Relaxed structures from a DFT study of interstitial Cu at the coherent twin boundary on (111) in Si (Fd-3m)

They can include metastable forms, forms that only their symmetry keeps from distorting, and reference structures, such as a clean host or a free molecule. Many lattices were held, and may come from another functional. Learned potentials proposed many of the starting structures, and made any amorphous part.

A periodic cell with the fault and a point defect at one site (1 Cu and 288 Si atoms, charge +1), relaxed in r2SCAN:
289
Lattice="11.54 -6.6626 0 0 13.3252 0 0 0 37.7229" pbc="T T T"
Si 9.574 -3.307 2.297
Si 3.931 -0.05 2.318
Si 7.7 0.003 2.335
Si 11.535 0.003 2.335
Si 9.617 3.325 2.334
Si 1.923 3.427 2.318
Si 5.812 3.356 2.297
Si 11.456 6.613 2.318
Si 3.852 6.666 2.334
Si 7.687 6.666 2.334
Si 1.923 9.943 2.296
Si 5.77 9.988 2.335
Cu 1.922 1.108 2.696
Si 11.46 -4.396 3.149
Si 9.618 -1.106 3.132
Si 7.698 2.218 3.131
Si 11.535 2.218 3.132
Si 3.926 2.265 3.149
Si 5.769 5.558 3.132
Si 3.852 8.881 3.132
Si 7.689 8.88 3.132
Si 1.924 12.121 3.149
Si 5.817 -1.137 3.171
Si 9.57 5.525 3.171
Si 1.924 5.605 3.171
Si 7.692 -4.439 5.488
Si 11.528 -4.434 5.505
Si 5.774 -1.112 5.517
Si 9.615 -1.11 5.488
Si 3.86 2.228 5.505
Si 7.696 2.223 5.488
Si 1.924 5.556 5.517
Si 5.773 5.553 5.488
Si 9.614 5.551 5.517
Si 0.002 8.881 5.488
Si 3.846 8.882 5.488
Si 1.924 12.2 5.505
Si 7.7 -2.224 6.285
Si 11.535 -2.214 6.286
Si 1.924 1.111 6.261
Si 5.78 1.112 6.286
Si 9.617 1.111 6.273
Si 3.853 4.449 6.286
Si 7.688 4.439 6.285
Si 11.537 4.433 6.286
Si 1.924 7.78 6.285
Si 5.77 7.774 6.273
Si 9.608 7.775 6.286
Si 3.851 11.096 6.286
Si 9.615 -5.551 8.637
Si 3.848 -2.223 8.637
Si 7.697 -2.221 8.636
Si 1.924 1.111 8.621
Si 5.773 1.112 8.637
Si 9.618 1.111 8.628
Si -0.001 4.444 8.637
Si 3.849 4.444 8.637
Si 7.692 4.441 8.636
Si 1.924 7.776 8.636
Si 5.771 7.774 8.628
Si 0 11.102 8.637
Si 5.773 -3.332 9.419
Si 9.618 -3.331 9.424
Si 0.001 0.001 9.415
Si 3.847 0.001 9.414
Si 7.697 0 9.419
Si 1.924 3.331 9.414
Si 5.771 3.332 9.424
Si 9.616 3.33 9.42
Si 0 6.666 9.419
Si 3.849 6.666 9.419
Si 7.692 6.663 9.42
Si 1.924 9.995 9.424
Si 5.772 -3.331 11.793
Si 9.618 -3.33 11.796
Si 0.003 0.001 11.789
Si 3.847 0.001 11.789
Si 7.696 0.001 11.793
Si 1.925 3.331 11.789
Si 5.771 3.332 11.796
Si 9.618 3.331 11.793
Si 0.001 6.664 11.793
Si 3.849 6.664 11.793
Si 7.694 6.663 11.793
Si 1.925 9.995 11.796
Si 9.618 -5.552 12.577
Si 3.849 -2.219 12.577
Si 7.694 -2.22 12.579
Si 1.925 1.111 12.577
Si 5.771 1.11 12.577
Si 9.618 1.111 12.579
Si 0.002 4.443 12.577
Si 3.847 4.443 12.577
Si 7.695 4.443 12.579
Si 1.925 7.773 12.579
Si 5.771 7.774 12.579
Si 0.001 11.106 12.577
Si 9.619 -5.552 14.93
Si 3.849 -2.219 14.93
Si 7.695 -2.22 14.931
Si 1.926 1.111 14.93
Si 5.772 1.111 14.93
Si 9.619 1.111 14.931
Si 0.003 4.443 14.93
Si 3.848 4.443 14.93
Si 7.696 4.443 14.931
Si 1.926 7.774 14.931
Si 5.772 7.774 14.931
Si 0.002 11.106 14.93
Si 7.696 -4.441 15.712
Si 1.925 -1.11 15.712
Si 5.772 -1.11 15.713
Si 9.619 -1.11 15.712
Si 0.002 2.222 15.712
Si 3.849 2.222 15.712
Si 7.695 2.221 15.712
Si 1.925 5.553 15.713
Si 5.772 5.553 15.712
Si 9.619 5.553 15.713
Si 0.002 8.885 15.712
Si 3.849 8.885 15.712
Si 7.696 -4.441 18.067
Si 1.926 -1.11 18.066
Si 5.773 -1.11 18.067
Si 9.62 -1.11 18.067
Si 0.003 2.221 18.066
Si 3.849 2.221 18.066
Si 7.696 2.221 18.067
Si 1.926 5.553 18.067
Si 5.773 5.553 18.067
Si 9.619 5.553 18.067
Si 0.003 8.884 18.067
Si 3.849 8.884 18.067
Si 5.773 -3.331 18.849
Si 9.619 -3.331 18.849
Si 0.003 0.001 18.849
Si 3.849 0.001 18.849
Si 7.696 0 18.849
Si 1.926 3.332 18.849
Si 5.772 3.332 18.849
Si 9.619 3.332 18.849
Si 0.003 6.663 18.849
Si 3.849 6.663 18.849
Si 7.696 6.663 18.849
Si 1.926 9.995 18.849
Si 5.773 -3.331 21.204
Si 9.62 -3.331 21.203
Si 0.003 0 21.203
Si 3.849 0 21.204
Si 7.696 0 21.204
Si 1.926 3.331 21.203
Si 5.773 3.332 21.203
Si 9.62 3.331 21.204
Si 0.003 6.663 21.204
Si 3.85 6.663 21.204
Si 7.696 6.663 21.204
Si 1.926 9.994 21.203
Si 9.619 -5.552 21.986
Si 3.85 -2.221 21.986
Si 7.696 -2.221 21.986
Si 1.926 1.111 21.986
Si 5.773 1.111 21.986
Si 9.619 1.111 21.986
Si 0.003 4.442 21.986
Si 3.849 4.442 21.986
Si 7.696 4.442 21.986
Si 1.926 7.773 21.986
Si 5.773 7.773 21.986
Si 0.003 11.105 21.986
Si 9.62 -5.552 24.34
Si 3.849 -2.221 24.34
Si 7.696 -2.221 24.34
Si 1.926 1.11 24.341
Si 5.773 1.11 24.34
Si 9.62 1.11 24.341
Si 0.003 4.442 24.34
Si 3.849 4.442 24.34
Si 7.696 4.442 24.34
Si 1.926 7.773 24.34
Si 5.773 7.773 24.341
Si 0.003 11.104 24.34
Si 7.696 -4.442 25.122
Si 1.926 -1.111 25.122
Si 5.773 -1.11 25.122
Si 9.619 -1.111 25.122
Si 0.003 2.221 25.122
Si 3.849 2.221 25.122
Si 7.696 2.221 25.122
Si 1.926 5.552 25.122
Si 5.773 5.552 25.122
Si 9.619 5.552 25.122
Si 0.003 8.884 25.122
Si 3.849 8.884 25.122
Si 7.696 -4.441 27.474
Si 1.926 -1.111 27.474
Si 5.772 -1.11 27.474
Si 9.619 -1.111 27.474
Si 0.002 2.221 27.474
Si 3.849 2.221 27.474
Si 7.695 2.221 27.474
Si 1.926 5.552 27.474
Si 5.772 5.552 27.474
Si 9.619 5.552 27.474
Si 0.003 8.884 27.474
Si 3.849 8.884 27.474
Si 5.772 -3.332 28.259
Si 9.619 -3.332 28.262
Si 0.003 0 28.26
Si 3.848 0 28.26
Si 7.696 0 28.259
Si 1.926 3.331 28.26
Si 5.772 3.331 28.262
Si 9.619 3.331 28.259
Si 0.002 6.663 28.259
Si 3.849 6.663 28.259
Si 7.695 6.663 28.259
Si 1.926 9.994 28.262
Si 5.771 -3.332 30.632
Si 9.619 -3.332 30.636
Si 0.002 0 30.633
Si 3.848 0 30.633
Si 7.695 0 30.631
Si 1.925 3.33 30.633
Si 5.771 3.331 30.636
Si 9.618 3.331 30.631
Si 0.001 6.662 30.632
Si 3.848 6.662 30.631
Si 7.695 6.663 30.631
Si 1.925 9.995 30.636
Si 7.694 -4.442 31.418
Si 1.925 -1.109 31.422
Si 5.772 -1.11 31.415
Si 9.618 -1.11 31.418
Si 0.003 2.22 31.422
Si 3.847 2.22 31.421
Si 7.696 2.221 31.418
Si 1.925 5.552 31.415
Si 5.772 5.553 31.418
Si 9.618 5.552 31.415
Si 0.001 8.883 31.418
Si 3.849 8.883 31.418
Si 7.692 -4.442 33.77
Si 1.924 -1.11 33.776
Si 5.771 -1.111 33.766
Si 9.616 -1.109 33.77
Si 0.001 2.22 33.776
Si 3.847 2.22 33.775
Si 7.697 2.221 33.77
Si 1.924 5.552 33.766
Si 5.772 5.554 33.77
Si 9.617 5.552 33.766
Si 0 8.881 33.77
Si 3.848 8.881 33.77
Si 3.85 -2.222 34.549
Si 5.773 1.109 34.549
Si 0.001 4.444 34.549
Si 3.848 4.444 34.549
Si 9.615 7.772 34.549
Si -0.001 11.103 34.549
Si 7.692 -2.22 34.55
Si 1.924 1.11 34.566
Si 9.618 1.11 34.559
Si 7.696 4.443 34.55
Si 1.924 7.771 34.55
Si 5.771 7.773 34.559
Si 7.689 -2.218 36.903
Si 11.537 -2.212 36.902
Si 1.924 1.11 36.93
Si 5.78 1.109 36.902
Si 9.617 1.11 36.915
Si 7.699 4.445 36.903
Si 11.535 4.434 36.902
Si 3.851 4.45 36.902
Si 1.924 7.767 36.904
Si 5.77 7.773 36.915
Si 9.607 7.771 36.902
Si 3.853 11.097 36.902
Si 5.773 -3.331 37.701
Si 9.614 -3.33 37.673
Si 3.862 -0.009 37.685
Si 7.696 -0.003 37.701
Si 1.924 3.348 37.685
Si 5.773 3.333 37.673
Si 9.614 3.331 37.701
Si 0.002 6.665 37.701
Si 3.846 6.665 37.701
Si 7.692 6.66 37.701
Si 11.526 6.654 37.684
Si 1.924 9.99 37.673

A periodic cell with the fault and a point defect at one site (1 Cu and 288 Si atoms, charge +1), relaxed in r2SCAN:
289
Lattice="11.54 -6.6626 0 0 13.3252 0 0 0 37.7229" pbc="T T T"
Si 5.772 -3.333 2.347
Si 9.618 -3.333 2.346
Si 0.001 -0.002 2.348
Si 3.849 -0.002 2.348
Si 7.695 -0.002 2.347
Si 1.925 3.33 2.348
Si 5.772 3.33 2.346
Si 9.618 3.33 2.347
Si 0.001 6.661 2.347
Si 3.848 6.661 2.347
Si 7.695 6.661 2.347
Si 1.925 9.992 2.346
Si 7.695 -4.443 3.13
Si 1.925 -1.113 3.13
Si 5.772 -1.112 3.13
Si 9.618 -1.112 3.13
Si 0.001 2.22 3.13
Si 3.849 2.22 3.13
Si 7.695 2.219 3.13
Si 1.925 5.551 3.131
Si 5.771 5.551 3.13
Si 9.618 5.55 3.13
Si 0.002 8.882 3.13
Si 3.848 8.882 3.13
Si 5.771 -1.113 5.485
Si 9.618 -1.113 5.485
Si 0.001 2.218 5.485
Si 3.848 2.218 5.485
Si 7.694 2.218 5.485
Si 1.924 5.55 5.485
Si 5.771 5.549 5.485
Si 9.618 5.549 5.485
Si 0.001 8.881 5.485
Si 3.848 8.881 5.485
Si 7.695 8.881 5.485
Si 1.924 12.212 5.485
Si 7.695 -2.224 6.267
Si 1.925 1.108 6.267
Si 5.771 1.108 6.267
Si 9.618 1.108 6.267
Si 0.001 4.439 6.267
Si 3.848 4.439 6.267
Si 7.694 4.439 6.267
Si 1.925 7.771 6.267
Si 5.771 7.77 6.267
Si 9.618 7.77 6.267
Si 0.001 11.102 6.267
Si 3.848 11.102 6.267
Si 7.694 -2.224 8.62
Si 1.924 1.107 8.62
Si 5.771 1.107 8.62
Si 9.617 1.107 8.62
Si 0.001 4.439 8.62
Si 3.847 4.439 8.62
Si 7.694 4.439 8.62
Si 1.924 7.77 8.62
Si 5.771 7.77 8.62
Si 9.617 7.77 8.62
Si 0.001 11.101 8.62
Si 3.847 11.101 8.62
Si 9.617 -3.334 9.406
Si 3.847 -0.003 9.406
Si 7.694 -0.003 9.406
Si 1.924 3.328 9.406
Si 5.771 3.328 9.406
Si 9.617 3.328 9.406
Si 0.001 6.66 9.406
Si 3.847 6.66 9.406
Si 7.694 6.66 9.406
Si 1.924 9.991 9.406
Si 5.771 9.991 9.406
Si 0.001 13.322 9.406
Si 9.617 -3.334 11.78
Si 3.847 -0.003 11.78
Si 7.694 -0.003 11.78
Si 1.923 3.329 11.78
Si 5.77 3.329 11.78
Si 9.617 3.329 11.78
Si 0 6.66 11.78
Si 3.847 6.66 11.78
Si 7.693 6.66 11.78
Si 1.924 9.991 11.78
Si 5.77 9.991 11.78
Si 0 13.323 11.78
Si 7.693 -2.224 12.566
Si 1.923 1.108 12.566
Si 5.77 1.108 12.566
Si 9.617 1.108 12.566
Si 0 4.439 12.566
Si 3.847 4.439 12.566
Si 7.693 4.439 12.566
Si 1.923 7.77 12.566
Si 5.77 7.77 12.566
Si 9.617 7.77 12.566
Si 0 11.102 12.566
Si 3.847 11.102 12.566
Si 7.693 -2.223 14.919
Si 1.923 1.109 14.919
Si 5.77 1.109 14.919
Si 9.616 1.109 14.919
Si 0 4.44 14.919
Si 3.846 4.44 14.919
Si 7.693 4.44 14.919
Si 1.923 7.771 14.919
Si 5.77 7.771 14.919
Si 9.616 7.771 14.919
Si 0 11.103 14.919
Si 3.846 11.102 14.919
Si 5.77 -1.112 15.701
Si 9.616 -1.112 15.701
Si -0.001 2.219 15.701
Si 3.846 2.219 15.701
Si 7.693 2.219 15.701
Si 1.923 5.55 15.701
Si 5.769 5.55 15.701
Si 9.616 5.55 15.701
Si -0.001 8.882 15.701
Si 3.846 8.882 15.701
Si 7.693 8.882 15.701
Si 1.923 12.213 15.701
Si 7.692 -4.442 18.056
Si 11.539 -4.442 18.056
Si 5.769 -1.111 18.056
Si 9.616 -1.111 18.056
Si 3.846 2.22 18.056
Si 7.692 2.22 18.056
Si 1.922 5.552 18.056
Si 5.769 5.551 18.056
Si 9.615 5.551 18.056
Si -0.001 8.883 18.056
Si 3.846 8.883 18.056
Si 1.922 12.214 18.056
Si 5.769 -3.332 18.839
Si 9.615 -3.332 18.84
Si 3.846 -0.001 18.838
Si 7.692 -0.001 18.839
Si 1.922 3.331 18.838
Si 5.769 3.331 18.84
Si 9.616 3.331 18.839
Si -0.001 6.662 18.839
Si 3.846 6.662 18.839
Si 7.692 6.662 18.839
Si 11.538 6.662 18.838
Si 1.922 9.993 18.84
Si 5.769 -3.331 21.194
Si 9.615 -3.33 21.195
Si 3.847 0 21.192
Si 7.693 0.001 21.194
Si 11.538 0.001 21.194
Si 1.922 3.333 21.192
Si 5.77 3.333 21.196
Si 9.615 3.331 21.194
Si 3.846 6.664 21.194
Si 7.691 6.663 21.194
Si 11.538 6.663 21.192
Si 1.922 9.994 21.195
Si 9.615 -5.552 21.976
Si 3.846 -2.22 21.976
Si 7.691 -2.219 21.979
Si 1.922 1.111 21.97
Si 5.769 1.111 21.976
Si 9.615 1.111 21.979
Si -0.001 4.443 21.976
Si 3.846 4.443 21.976
Si 7.694 4.443 21.979
Si 11.538 4.442 21.976
Si 1.922 7.773 21.979
Si 5.769 7.774 21.979
Si 9.612 -5.55 24.331
Si 3.848 -2.222 24.331
Si 7.694 -2.22 24.335
Si 11.537 -2.216 24.331
Si 1.922 1.112 24.324
Si 5.773 1.113 24.331
Si 9.616 1.112 24.334
Si 3.848 4.446 24.331
Si 7.692 4.443 24.335
Si 11.537 4.44 24.331
Si 1.923 7.776 24.334
Si 5.769 7.775 24.334
Si 7.691 -4.439 25.119
Si 1.922 -1.108 25.101
Si 5.768 -1.108 25.115
Si 9.615 -1.108 25.119
Si 0 2.222 25.101
Si 3.845 2.222 25.101
Si 7.694 2.223 25.119
Si 1.923 5.553 25.115
Si 5.77 5.554 25.119
Si 9.618 5.555 25.115
Si -0.001 8.884 25.119
Si 3.846 8.884 25.119
Si 7.696 -4.441 27.471
Si 11.528 -4.431 27.454
Si 5.802 -1.125 27.468
Si 9.62 -1.11 27.471
Si 3.858 2.23 27.455
Si 7.691 2.223 27.471
Si 9.59 5.54 27.469
Si 1.925 5.593 27.468
Si 5.768 5.553 27.471
Si -0.001 8.889 27.471
Si 3.847 8.89 27.471
Si 1.924 12.202 27.454
Si 3.867 -0.011 28.24
Si 1.922 3.36 28.24
Si 11.525 6.656 28.243
Si 9.613 -3.327 28.27
Si 7.703 0.006 28.27
Si 11.533 0.009 28.27
Si 5.772 3.335 28.27
Si 9.615 3.326 28.27
Si 3.855 6.672 28.27
Si 7.685 6.668 28.27
Si 1.923 9.992 28.27
Si 5.772 9.988 28.27
Cu 1.942 1.133 29.384
Si 9.614 -3.328 30.643
Si 7.702 0.005 30.642
Si 11.535 0.007 30.642
Si 5.773 3.335 30.643
Si 9.616 3.327 30.642
Si 3.854 6.67 30.641
Si 7.687 6.667 30.642
Si 1.923 9.992 30.643
Si 5.772 9.989 30.642
Si 3.857 -0.006 30.665
Si 1.923 3.348 30.666
Si 11.533 6.66 30.664
Si 7.695 -4.441 31.439
Si 5.795 -1.121 31.438
Si 9.619 -1.109 31.439
Si 7.692 2.222 31.439
Si 9.596 5.543 31.438
Si 1.925 5.583 31.438
Si 5.769 5.553 31.439
Si 0 8.888 31.439
Si 3.848 8.888 31.439
Si 11.529 -4.432 31.456
Si 3.857 2.229 31.455
Si 1.925 12.203 31.456
Si 7.693 -4.44 33.791
Si 1.924 -1.11 33.809
Si 5.769 -1.108 33.793
Si 9.617 -1.109 33.791
Si 0.001 2.222 33.808
Si 3.847 2.221 33.808
Si 7.695 2.223 33.791
Si 1.924 5.551 33.793
Si 5.772 5.554 33.791
Si 9.62 5.555 33.792
Si 0 8.883 33.791
Si 3.848 8.883 33.791
Si 9.614 -5.551 34.578
Si 3.85 -2.223 34.578
Si 7.695 -2.22 34.574
Si 1.924 1.111 34.585
Si 5.774 1.112 34.578
Si 9.617 1.111 34.576
Si -0.001 4.446 34.578
Si 3.85 4.446 34.578
Si 7.694 4.443 34.574
Si 1.924 7.774 34.574
Si 5.771 7.774 34.576
Si -0.001 11.102 34.578
Si 9.617 -5.553 36.933
Si 3.849 -2.222 36.933
Si 7.693 -2.22 36.93
Si 1.924 1.11 36.939
Si 5.772 1.11 36.933
Si 9.618 1.11 36.931
Si 0.001 4.442 36.933
Si 3.848 4.442 36.933
Si 7.696 4.442 36.93
Si 1.925 7.771 36.93
Si 5.771 7.773 36.931
Si 0.001 11.104 36.933
Si 5.772 -3.332 37.715
Si 9.617 -3.331 37.713
Si 0 -0.001 37.717
Si 3.849 -0.001 37.717
Si 7.695 0 37.715
Si 1.925 3.332 37.717
Si 5.772 3.332 37.713
Si 9.618 3.33 37.715
Si 0.001 6.663 37.715
Si 3.848 6.663 37.715
Si 7.694 6.662 37.715
Si 1.925 9.993 37.713

A periodic cell with the fault and a point defect at one site (1 Cu and 288 Si atoms, charge +1), relaxed in r2SCAN:
289
Lattice="11.54 -6.6626 0 0 13.3252 0 0 0 37.7229" pbc="T T T"
Si 9.61 -3.33 2.322
Si 3.848 -0.003 2.325
Si 7.694 -0.001 2.33
Si 11.539 -0.004 2.327
Si 1.923 3.332 2.327
Si 5.775 3.332 2.322
Si 9.616 3.33 2.33
Si 3.847 6.658 2.327
Si 7.692 6.661 2.33
Si 11.537 6.66 2.325
Si 1.923 9.983 2.319
Si 5.77 9.992 2.33
Si 11.534 -4.44 3.097
Si 5.771 -1.111 3.113
Si 9.616 -1.112 3.114
Si 3.852 2.222 3.097
Si 7.693 2.219 3.114
Si 1.923 5.552 3.113
Si 5.77 5.55 3.114
Si 9.615 5.552 3.113
Si -0.001 8.879 3.109
Si 3.847 8.879 3.109
Si 7.693 8.882 3.114
Si 1.923 12.204 3.093
Si 11.524 -4.434 5.449
Si 3.864 2.229 5.449
Si 1.924 12.178 5.444
Si 5.774 -1.112 5.468
Si 9.617 -1.113 5.469
Si 7.697 2.22 5.47
Si 5.771 5.549 5.469
Si 1.924 5.554 5.468
Si 9.614 5.551 5.468
Si 0 8.873 5.462
Si 3.848 8.873 5.462
Si 7.691 8.882 5.47
Si 1.924 1.094 6.135
Si 11.533 4.43 6.242
Si 3.854 11.093 6.242
Si 7.695 -2.222 6.256
Si 5.773 1.109 6.254
Si 9.617 1.107 6.255
Si 0.004 4.444 6.254
Si 3.844 4.444 6.254
Si 7.693 4.44 6.256
Si 1.924 7.774 6.256
Si 5.771 7.769 6.255
Si 9.615 7.772 6.255
Si 1.925 1.166 8.455
Si 9.59 -5.516 8.612
Si 7.687 -2.213 8.608
Si 5.801 1.146 8.611
Si 9.62 1.111 8.608
Si 11.536 4.419 8.594
Si -0.001 4.455 8.609
Si 3.85 4.455 8.609
Si 7.702 4.45 8.608
Si 1.925 7.779 8.61
Si 5.769 7.774 8.608
Si 3.853 11.081 8.593
Si 3.899 -0.018 9.344
Si 11.493 6.645 9.344
Si 5.776 -3.335 9.406
Si 9.616 -3.304 9.408
Si 7.701 0.004 9.407
Si 1.925 3.343 9.392
Si 9.614 3.328 9.406
Si 5.774 3.358 9.408
Si 0.004 6.672 9.406
Si 3.846 6.672 9.406
Si 7.689 6.667 9.407
Si 1.925 10 9.405
Cu 1.928 0.367 10.595
Si 5.776 -3.335 11.781
Si 9.616 -3.304 11.778
Si 3.9 -0.017 11.844
Si 7.701 0.004 11.78
Si 1.925 3.344 11.794
Si 9.614 3.328 11.781
Si 5.774 3.359 11.779
Si 11.492 6.646 11.843
Si 0.004 6.673 11.78
Si 3.846 6.673 11.78
Si 7.689 6.667 11.78
Si 1.925 10 11.781
Si 9.59 -5.516 12.575
Si 7.688 -2.212 12.578
Si 5.801 1.147 12.575
Si 9.62 1.111 12.578
Si 11.537 4.42 12.593
Si -0.001 4.456 12.577
Si 3.851 4.456 12.578
Si 7.702 4.451 12.578
Si 1.925 7.78 12.576
Si 5.769 7.774 12.578
Si 3.853 11.082 12.593
Si 1.925 1.168 12.732
Si 7.695 -2.222 14.931
Si 5.773 1.109 14.932
Si 9.618 1.107 14.931
Si 0.004 4.444 14.932
Si 3.845 4.444 14.932
Si 7.693 4.44 14.931
Si 11.534 4.43 14.944
Si 1.924 7.774 14.93
Si 5.771 7.769 14.931
Si 9.616 7.772 14.932
Si 3.855 11.093 14.944
Si 1.925 1.094 15.052
Si 11.524 -4.433 15.737
Si 5.774 -1.112 15.718
Si 9.617 -1.113 15.717
Si 3.865 2.23 15.737
Si 7.697 2.22 15.717
Si 5.771 5.55 15.717
Si 1.924 5.554 15.719
Si 9.614 5.551 15.718
Si 0 8.874 15.724
Si 3.849 8.874 15.724
Si 7.691 8.882 15.717
Si 1.924 12.178 15.743
Si 11.534 -4.44 18.089
Si 5.771 -1.111 18.074
Si 9.616 -1.112 18.073
Si 3.853 2.223 18.089
Si 7.694 2.219 18.073
Si 1.923 5.552 18.074
Si 5.77 5.55 18.073
Si 9.615 5.552 18.074
Si 0 8.879 18.078
Si 3.847 8.879 18.078
Si 7.693 8.882 18.073
Si 1.923 12.205 18.093
Si 9.611 -3.33 18.864
Si 3.849 -0.003 18.861
Si 7.694 -0.001 18.857
Si 1.923 3.332 18.86
Si 5.776 3.333 18.864
Si 9.617 3.33 18.856
Si -0.001 6.659 18.86
Si 3.847 6.659 18.859
Si 7.692 6.662 18.857
Si 11.538 6.66 18.861
Si 1.923 9.984 18.867
Si 5.77 9.993 18.856
Si 9.613 -3.332 21.217
Si 3.847 -0.002 21.215
Si 7.693 -0.002 21.212
Si 11.539 -0.003 21.214
Si 1.922 3.33 21.214
Si 5.771 3.331 21.217
Si 9.616 3.33 21.211
Si 3.846 6.66 21.214
Si 7.692 6.661 21.212
Si 11.538 6.661 21.215
Si 1.922 9.988 21.219
Si 5.769 9.992 21.211
Si 7.69 -2.222 21.997
Si 11.538 -2.223 21.997
Si 1.922 1.109 21.995
Si 5.77 1.109 21.996
Si 9.616 1.109 21.995
Si 3.846 4.439 21.997
Si 7.694 4.441 21.997
Si 11.539 4.439 21.996
Si 1.922 7.768 21.998
Si 5.769 7.771 21.995
Si 9.615 7.771 21.996
Si 3.846 11.101 21.996
Si 1.922 1.108 24.349
Si 9.615 1.109 24.349
Si 11.538 4.439 24.35
Si 5.769 7.771 24.349
Si 9.615 7.771 24.35
Si 3.846 11.102 24.35
Si 7.691 -2.222 24.351
Si 11.538 -2.223 24.35
Si 5.769 1.108 24.35
Si 3.845 4.44 24.351
Si 7.693 4.44 24.351
Si 1.922 7.769 24.351
Si 11.538 -4.444 25.131
Si 5.768 -1.112 25.132
Si 9.615 -1.112 25.131
Si 3.845 2.218 25.131
Si 7.692 2.219 25.131
Si 11.538 2.218 25.131
Si 1.922 5.549 25.133
Si 5.769 5.55 25.131
Si 9.615 5.55 25.132
Si 3.845 8.881 25.131
Si 7.691 8.881 25.131
Si 1.922 12.212 25.13
Si 11.538 -4.444 27.483
Si 5.768 -1.113 27.484
Si 9.615 -1.113 27.483
Si 3.845 2.218 27.483
Si 7.692 2.219 27.483
Si 11.538 2.218 27.483
Si 1.922 5.549 27.484
Si 5.768 5.55 27.483
Si 9.615 5.55 27.484
Si 3.845 8.881 27.483
Si 7.691 8.881 27.483
Si 1.922 12.212 27.482
Si 9.615 -3.334 28.268
Si 3.844 -0.003 28.268
Si 7.691 -0.002 28.268
Si 11.538 -0.003 28.269
Si 1.921 3.328 28.268
Si 5.768 3.329 28.268
Si 9.615 3.329 28.268
Si 3.845 6.66 28.268
Si 7.691 6.66 28.268
Si 11.538 6.66 28.268
Si 1.921 9.991 28.268
Si 5.768 9.991 28.268
Si 9.614 -3.334 30.641
Si 3.844 -0.003 30.641
Si 7.691 -0.002 30.641
Si 11.538 -0.003 30.641
Si 1.921 3.328 30.641
Si 5.768 3.329 30.641
Si 9.614 3.329 30.641
Si 3.845 6.66 30.641
Si 7.691 6.66 30.641
Si 11.538 6.66 30.641
Si 1.921 9.991 30.641
Si 5.768 9.991 30.641
Si 11.538 -4.444 31.426
Si 5.768 -1.113 31.425
Si 9.615 -1.113 31.426
Si 3.845 2.218 31.426
Si 7.691 2.218 31.426
Si 11.538 2.218 31.426
Si 1.921 5.549 31.425
Si 5.768 5.55 31.426
Si 9.615 5.55 31.425
Si 3.845 8.881 31.426
Si 7.691 8.881 31.426
Si 1.921 12.212 31.427
Si 11.538 -4.445 33.778
Si 5.768 -1.113 33.777
Si 9.614 -1.113 33.778
Si 3.845 2.218 33.778
Si 7.692 2.219 33.778
Si 11.538 2.218 33.778
Si 1.921 5.549 33.777
Si 5.768 5.55 33.778
Si 9.615 5.55 33.777
Si 3.845 8.88 33.778
Si 7.691 8.881 33.778
Si 1.921 12.212 33.779
Si 7.69 -2.223 34.559
Si 11.538 -2.224 34.559
Si 1.921 1.108 34.56
Si 5.769 1.108 34.559
Si 9.615 1.108 34.56
Si 3.845 4.439 34.559
Si 7.692 4.44 34.559
Si 11.538 4.439 34.559
Si 1.921 7.769 34.558
Si 5.768 7.771 34.56
Si 9.614 7.77 34.559
Si 3.845 11.101 34.559
Si 7.69 -2.222 36.912
Si 11.538 -2.223 36.913
Si 1.922 1.108 36.914
Si 5.77 1.108 36.913
Si 9.615 1.108 36.915
Si 3.846 4.439 36.913
Si 7.694 4.441 36.912
Si 11.538 4.439 36.913
Si 1.922 7.767 36.911
Si 5.769 7.771 36.915
Si 9.614 7.771 36.913
Si 3.846 11.101 36.913
Si 9.613 -3.332 37.692
Si 3.846 -0.003 37.694
Si 7.692 -0.002 37.698
Si 11.538 -0.003 37.696
Si 1.922 3.33 37.695
Si 5.771 3.33 37.692
Si 9.615 3.329 37.698
Si 3.846 6.659 37.696
Si 7.692 6.661 37.698
Si 11.538 6.66 37.694
Si 1.922 9.988 37.69
Si 5.769 9.992 37.698
